Relaxed structures: Fm-3m Ag(100) on I4/mcm Ba3TiS5(001)

9 cells of Ag(100) on 1 of Ba3TiS5(001), with [01-1] along [100]; the film is strained by −2.7% and −2.7% in the plane and +3.6% along its normal. The learned potential PET-MAD placed the film on the substrate, for up to three pairs of terminations. DFT then relaxed up to 6 Å on each side of the interface, with the rest of the substrate held and the rest of the film rigid, and the same atoms of each slab alone.

The interface (Ag54Ba18S30Ti6), relaxed in r2SCAN+rVV10:
108
Lattice="8.4275 0 0 0 8.4275 0 0 0 48" pbc="T T F"
S 3.976 4.101 6.8
Ba 3.47 6.873 7.076
Ba 1.348 3.05 7.188
S 2.66 0.915 8.94
S 1.265 5.568 8.981
S 7.304 2.8 9.127
S 5.559 7.115 9.191
Ti 0.041 4.239 10.367
Ba 4.325 4.189 10.391
Ti 4.16 8.4 10.374
Ba 8.389 0.002 10.68
S 5.363 1.309 11.732
S 1.359 3.022 11.734
S 7.19 5.414 11.803
S 2.994 7.146 11.814
S 0 0 13.868
Ba 2.854 1.36 13.868
Ba 7.067 2.854 13.868
S 4.214 4.214 13.868
Ba 1.36 5.574 13.868
Ba 5.574 7.067 13.868
S 5.47 1.257 15.976
S 1.257 2.957 15.976
S 7.171 5.47 15.976
S 2.957 7.171 15.976
Ba 0 0 17.335
Ti 4.214 0 17.335
Ti 0 4.214 17.335
Ba 4.214 4.214 17.335
S 2.957 1.257 18.694
S 7.171 2.957 18.694
S 1.257 5.47 18.694
S 5.47 7.171 18.694
S 0 0 20.802
Ba 5.574 1.36 20.802
Ba 1.36 2.854 20.802
S 4.214 4.214 20.802
Ba 7.067 5.574 20.802
Ba 2.854 7.067 20.802
S 2.948 1.244 22.876
S 7.247 2.974 22.898
S 1.299 5.45 22.901
S 5.367 7.152 22.936
Ba 4.274 4.178 24.039
Ba 8.381 8.407 24.022
Ti 4.138 0.015 24.343
Ti 0.067 4.215 24.333
S 5.473 1.38 25.494
S 7.236 5.597 25.536
S 1.463 3.054 25.712
S 2.682 7.423 25.777
Ba 3.382 1.442 27.731
Ba 1.064 5.465 27.683
S 3.696 4.317 28.847
Ag 7.94 0.201 30.602
Ag 5.159 2.979 30.61
Ag 7.938 3.013 30.645
Ag 5.187 5.826 30.562
Ag 2.296 0.191 30.696
Ag 5.131 0.182 30.674
Ag 2.277 3.008 30.657
Ag 7.971 5.834 30.719
Ag 2.364 5.856 30.719
Ag 0.913 1.618 32.723
Ag 3.728 1.616 32.726
Ag 6.531 1.608 32.703
Ag 6.529 4.411 32.72
Ag 3.756 7.213 32.75
Ag 6.536 7.217 32.717
Ag 0.934 4.414 32.751
Ag 3.752 4.407 32.751
Ag 0.927 7.23 32.755
Ag 2.329 0.203 34.837
Ag 5.141 0.201 34.837
Ag 7.942 0.206 34.813
Ag 2.33 3.008 34.835
Ag 5.142 3.003 34.832
Ag 7.943 3.01 34.837
Ag 2.334 5.818 34.84
Ag 5.147 5.815 34.839
Ag 7.945 5.817 34.839
Ag 0.926 1.604 36.95
Ag 3.735 1.604 36.95
Ag 6.544 1.604 36.95
Ag 0.926 4.413 36.95
Ag 3.735 4.413 36.95
Ag 6.544 4.413 36.95
Ag 0.926 7.223 36.95
Ag 3.735 7.223 36.95
Ag 6.544 7.223 36.95
Ag 2.325 0.194 39.07
Ag 5.134 0.194 39.07
Ag 7.943 0.194 39.07
Ag 2.325 3.004 39.07
Ag 5.134 3.004 39.07
Ag 7.943 3.004 39.07
Ag 2.325 5.813 39.07
Ag 5.134 5.813 39.07
Ag 7.943 5.813 39.07
Ag 0.92 1.601 41.158
Ag 3.729 1.601 41.158
Ag 6.538 1.601 41.158
Ag 0.92 4.41 41.158
Ag 3.729 4.41 41.158
Ag 6.538 4.41 41.158
Ag 0.92 7.219 41.158
Ag 3.729 7.219 41.158
Ag 6.538 7.219 41.158

The strained slab of Fm-3m Ag(100) alone (Ag54), relaxed in r2SCAN+rVV10:
54
Lattice="8.4275 0 0 0 8.4275 0 0 0 24" pbc="T T F"
Ag 2.33 0.194 6.788
Ag 5.139 0.194 6.788
Ag 7.948 0.194 6.788
Ag 2.33 3.004 6.788
Ag 5.139 3.004 6.788
Ag 7.948 3.004 6.788
Ag 2.33 5.813 6.788
Ag 5.139 5.813 6.788
Ag 7.948 5.813 6.788
Ag 0.925 1.599 8.842
Ag 3.735 1.599 8.842
Ag 6.544 1.599 8.842
Ag 0.925 4.408 8.842
Ag 3.735 4.408 8.842
Ag 6.544 4.408 8.842
Ag 0.925 7.217 8.842
Ag 3.735 7.217 8.842
Ag 6.544 7.217 8.842
Ag 2.331 0.194 10.937
Ag 5.14 0.194 10.937
Ag 7.949 0.194 10.937
Ag 2.331 3.004 10.937
Ag 5.14 3.004 10.937
Ag 7.949 3.004 10.937
Ag 2.331 5.813 10.937
Ag 5.14 5.813 10.937
Ag 7.949 5.813 10.937
Ag 0.927 1.599 13.057
Ag 3.736 1.599 13.057
Ag 6.545 1.599 13.057
Ag 0.927 4.409 13.057
Ag 3.736 4.409 13.057
Ag 6.545 4.409 13.057
Ag 0.927 7.218 13.057
Ag 3.736 7.218 13.057
Ag 6.545 7.218 13.057
Ag 2.326 0.189 15.177
Ag 5.135 0.189 15.177
Ag 7.944 0.189 15.177
Ag 2.326 2.999 15.177
Ag 5.135 2.999 15.177
Ag 7.944 2.999 15.177
Ag 2.326 5.808 15.177
Ag 5.135 5.808 15.177
Ag 7.944 5.808 15.177
Ag 0.921 1.595 17.265
Ag 3.73 1.595 17.265
Ag 6.539 1.595 17.265
Ag 0.921 4.405 17.265
Ag 3.73 4.405 17.265
Ag 6.539 4.405 17.265
Ag 0.921 7.214 17.265
Ag 3.73 7.214 17.265
Ag 6.539 7.214 17.265
